Relaxed surfaces of Bi14WO24 (P1)

Miller indices refer to the conventional cell with roughly a = 8.7 Å, b = 8.7 Å, c = 10.6 Å, alpha = 114.4°, beta = 114.0°, gamma = 90.1°. A slab's termination, or an adsorbate's site, needn't be the most stable one. Unless it was free, the lattice is the bulk crystal's, which may come from another functional.

A (001) slab (14 Bi, 24 O and 1 W atoms), relaxed in r2SCAN with the first 14 atoms held:
39
Lattice="8.7732 0 0 0.0244 8.7998 0 0 0 23.9242" pbc="T T F"
O 0.253 4.567 8.975
O 2.117 6.812 9.063
O 7.992 7.311 9.082
O 3.845 0.41 10.134
O 6.458 0.901 10.15
O 3.335 3.022 10.075
O 5.994 3.579 10.089
O 0.468 2.028 10.86
O 4.936 6.379 10.851
Bi 4.893 1.945 11.476
Bi 1.452 3.749 11.643
Bi 8.362 0.23 11.694
Bi 6.698 5.463 11.66
Bi 3.187 7.333 11.665
Bi 5.028 1.938 6.33
O 0.544 6.34 6.693
O 3.992 0.406 7.445
O 6.569 0.928 7.446
O 3.419 2.952 7.439
O 5.99 3.542 7.462
W 0.536 6.265 8.419
Bi 2.533 1.372 8.72
Bi 7.475 2.572 8.822
Bi 4.399 4.419 8.756
Bi 5.651 8.266 8.776
O 7.088 1.344 13.013
O 2.744 2.623 12.956
O 8.528 4.092 12.967
O 5.604 4.211 13.005
O 2.849 5.605 12.972
O 7.029 7.187 12.963
O 1.312 8.728 13.023
O 4.341 8.661 12.97
Bi 2.246 1.121 14.368
Bi 7.595 2.92 14.353
Bi 4.034 4.696 14.35
Bi 5.857 8.128 14.355
O 0.55 2.054 15.095
O 4.906 6.43 15.06

A (001) slab (14 Bi, 24 O and 1 W atoms), relaxed in r2SCAN with the first 11 atoms held:
39
Lattice="8.7732 0 0 0.0244 8.7998 0 0 0 23.9242" pbc="T T F"
Bi 5.028 1.938 6.33
O 0.544 6.34 6.693
O 3.992 0.406 7.445
O 6.569 0.928 7.446
O 3.419 2.952 7.439
O 5.99 3.542 7.462
W 0.536 6.265 8.419
Bi 2.533 1.372 8.72
Bi 7.475 2.572 8.822
Bi 4.399 4.419 8.756
Bi 5.651 8.266 8.776
O 0.097 4.609 9.012
O 2.153 6.672 9.095
O 8.073 7.408 9.082
O 3.885 0.39 10.109
O 3.336 3.006 10.051
O 6.003 3.578 10.103
O 6.486 0.898 10.161
O 0.501 1.949 10.791
O 4.959 6.386 10.776
Bi 4.916 1.91 11.458
Bi 1.438 3.733 11.582
Bi 3.188 7.304 11.566
Bi 8.382 0.182 11.668
Bi 6.719 5.469 11.651
O 2.842 5.55 12.842
O 2.721 2.621 12.912
O 8.513 4.061 12.908
O 4.344 8.646 12.895
O 7.097 1.321 12.978
O 5.612 4.224 12.988
O 7.02 7.157 12.987
O 1.323 8.7 12.999
Bi 2.253 1.112 14.324
Bi 7.595 2.894 14.317
Bi 3.999 4.687 14.282
Bi 5.811 8.121 14.327
O 4.797 6.451 15.008
O 0.558 2.043 15.055

A (001) slab (14 Bi, 24 O and 1 W atoms), relaxed in r2SCAN with the first 14 atoms held:
39
Lattice="8.7732 0 0 0.0244 8.7998 0 0 0 23.9242" pbc="T T F"
O 0.55 2.054 6.33
O 4.906 6.43 6.364
Bi 2.246 1.121 7.057
Bi 7.595 2.92 7.071
Bi 4.034 4.696 7.074
Bi 5.857 8.128 7.07
O 7.088 1.344 8.411
O 5.604 4.211 8.42
O 1.312 8.728 8.401
O 2.744 2.623 8.469
O 8.528 4.092 8.457
O 2.849 5.605 8.452
O 7.029 7.187 8.461
O 4.341 8.661 8.454
Bi 8.378 0.213 9.724
Bi 1.441 3.754 9.784
Bi 6.709 5.463 9.755
Bi 3.199 7.307 9.784
Bi 4.894 1.928 9.939
O 0.477 2.001 10.598
O 4.937 6.359 10.62
O 3.893 0.401 11.311
O 6.489 0.939 11.264
O 5.982 3.58 11.295
O 3.327 3.019 11.365
O 8.699 4.67 12.027
O 2.092 6.601 12.154
O 8.052 7.499 12.294
Bi 7.475 2.582 12.555
Bi 4.407 4.439 12.64
Bi 2.549 1.391 12.705
Bi 5.665 8.302 12.654
W 0.458 6.225 12.791
O 5.983 3.561 13.933
O 4.001 0.416 13.991
O 6.571 0.955 13.979
O 3.407 2.968 13.987
O 0.498 6.061 14.509
Bi 5.036 1.975 15.087

A (001) slab with H added as an adsorbate (14 Bi, 1 H, 24 O and 1 W atoms, net moment 1 μB), relaxed in r2SCAN with the first 11 atoms held:
40
Lattice="8.7732 0 0 0.0244 8.7998 0 0 0 23.9242" pbc="T T F"
Bi 5.028 1.938 6.33
O 0.544 6.34 6.693
O 3.992 0.406 7.445
O 6.569 0.928 7.446
O 3.419 2.952 7.439
O 5.99 3.542 7.462
W 0.536 6.265 8.419
Bi 2.533 1.372 8.72
Bi 7.475 2.572 8.822
Bi 4.399 4.419 8.756
Bi 5.651 8.266 8.776
O 0.245 4.577 9.018
O 2.108 6.84 9.08
O 7.979 7.307 9.069
O 3.846 0.382 10.15
O 6.464 0.915 10.147
O 3.357 2.998 10.051
O 6.012 3.59 10.098
O 4.891 6.378 10.747
O 0.488 1.937 10.788
Bi 4.92 1.972 11.512
Bi 3.18 7.406 11.476
Bi 1.418 3.683 11.572
Bi 6.673 5.477 11.645
Bi 8.345 0.164 11.711
O 8.465 4.089 12.845
O 2.724 2.59 12.922
O 5.455 4.245 12.889
O 7.026 7.206 12.948
O 4.313 8.591 12.936
O 7.07 1.343 12.993
O 2.737 5.625 13.024
O 1.306 8.648 13.017
H 2.022 5.993 13.565
Bi 2.256 1.085 14.341
Bi 7.583 2.927 14.33
Bi 5.803 8.071 14.364
Bi 4.11 4.513 14.534
O 0.538 2.019 15.028
O 5.036 6.282 15.09

A (001) slab with H added as an adsorbate (14 Bi, 1 H, 24 O and 1 W atoms, net moment 1 μB), relaxed in r2SCAN with the first 11 atoms held:
40
Lattice="8.7732 0 0 0.0244 8.7998 0 0 0 23.9242" pbc="T T F"
Bi 5.028 1.938 6.33
O 0.544 6.34 6.693
O 3.992 0.406 7.445
O 6.569 0.928 7.446
O 3.419 2.952 7.439
O 5.99 3.542 7.462
W 0.536 6.265 8.419
Bi 2.533 1.372 8.72
Bi 7.475 2.572 8.822
Bi 4.399 4.419 8.756
Bi 5.651 8.266 8.776
O 0.175 4.588 9.018
O 2.124 6.773 9.094
O 8.015 7.351 9.063
O 3.884 0.405 10.118
O 3.337 3.01 10.062
O 6.006 3.574 10.1
O 6.493 0.901 10.167
O 4.955 6.38 10.739
O 0.521 1.952 10.775
Bi 4.921 1.917 11.437
Bi 1.392 3.757 11.562
Bi 3.201 7.308 11.569
Bi 8.434 0.164 11.658
Bi 6.707 5.497 11.664
O 8.448 4 12.849
O 2.826 5.553 12.845
O 4.387 8.647 12.893
O 1.406 8.757 12.942
O 2.718 2.726 13.023
O 5.587 4.271 13.033
O 7.04 7.21 12.962
O 7.124 1.25 13.069
Bi 3.88 4.496 14.226
Bi 5.932 8.368 14.274
Bi 2.272 1.105 14.383
Bi 7.574 2.923 14.384
O 0.55 2.03 15.084
O 4.656 6.533 15.058
H 4.867 6.426 15.995

A (001) slab with H added as an adsorbate (14 Bi, 1 H, 24 O and 1 W atoms, net moment 1 μB), relaxed in r2SCAN with the first 11 atoms held:
40
Lattice="8.7732 0 0 0.0244 8.7998 0 0 0 23.9242" pbc="T T F"
Bi 5.028 1.938 6.33
O 0.544 6.34 6.693
O 3.992 0.406 7.445
O 6.569 0.928 7.446
O 3.419 2.952 7.439
O 5.99 3.542 7.462
W 0.536 6.265 8.419
Bi 2.533 1.372 8.72
Bi 7.475 2.572 8.822
Bi 4.399 4.419 8.756
Bi 5.651 8.266 8.776
O 0.139 4.593 8.996
O 2.138 6.71 9.106
O 8.042 7.373 9.087
O 3.896 0.413 10.109
O 3.28 3.044 10.055
O 5.991 3.563 10.091
O 6.497 0.885 10.169
O 0.51 2.014 10.778
O 4.953 6.389 10.78
Bi 4.995 1.863 11.533
Bi 1.547 3.748 11.486
Bi 6.681 5.479 11.629
Bi 3.185 7.349 11.595
Bi 8.402 0.227 11.662
O 7.103 1.463 12.878
O 2.808 5.582 12.871
O 7.092 7.181 12.925
O 4.421 8.677 12.883
O 2.652 2.674 12.973
O 8.584 4.128 13.037
O 5.612 4.24 13.014
O 1.385 8.712 12.959
H 0.153 4.852 13.583
Bi 3.993 4.709 14.304
Bi 5.884 8.13 14.329
Bi 2.164 1.15 14.372
Bi 7.372 2.802 14.563
O 4.776 6.502 14.98
O 0.338 1.792 15.108

A (001) slab (14 Bi, 24 O and 1 W atoms), relaxed in r2SCAN with the first 14 atoms held:
39
Lattice="8.7732 0 0 0.0244 8.7998 0 0 0 23.9242" pbc="T T F"
O 0.55 2.054 6.33
O 4.906 6.43 6.364
Bi 2.246 1.121 7.057
Bi 7.595 2.92 7.071
Bi 4.034 4.696 7.074
Bi 5.857 8.128 7.07
O 7.088 1.344 8.411
O 5.604 4.211 8.42
O 1.312 8.728 8.401
O 2.744 2.623 8.469
O 8.528 4.092 8.457
O 2.849 5.605 8.452
O 7.029 7.187 8.461
O 4.341 8.661 8.454
Bi 8.367 0.226 9.727
Bi 3.173 7.339 9.732
Bi 1.433 3.749 9.804
Bi 6.69 5.494 9.779
Bi 4.86 1.994 9.943
O 0.471 2 10.615
O 4.925 6.436 10.608
O 3.875 0.413 11.263
O 6.488 0.953 11.283
O 3.318 2.995 11.342
O 5.943 3.609 11.353
O 7.643 7.081 11.982
O 0.642 4.799 12.237
O 1.727 7.563 12.272
Bi 7.38 2.539 12.616
Bi 5.557 8.245 12.564
Bi 2.452 1.267 12.669
Bi 4.312 4.363 12.704
W 0.378 6.486 12.794
O 6.505 0.941 13.921
O 3.907 0.338 13.983
O 3.345 2.899 14.003
O 5.894 3.515 13.978
O 0.183 6.543 14.509
Bi 4.929 1.881 15.087
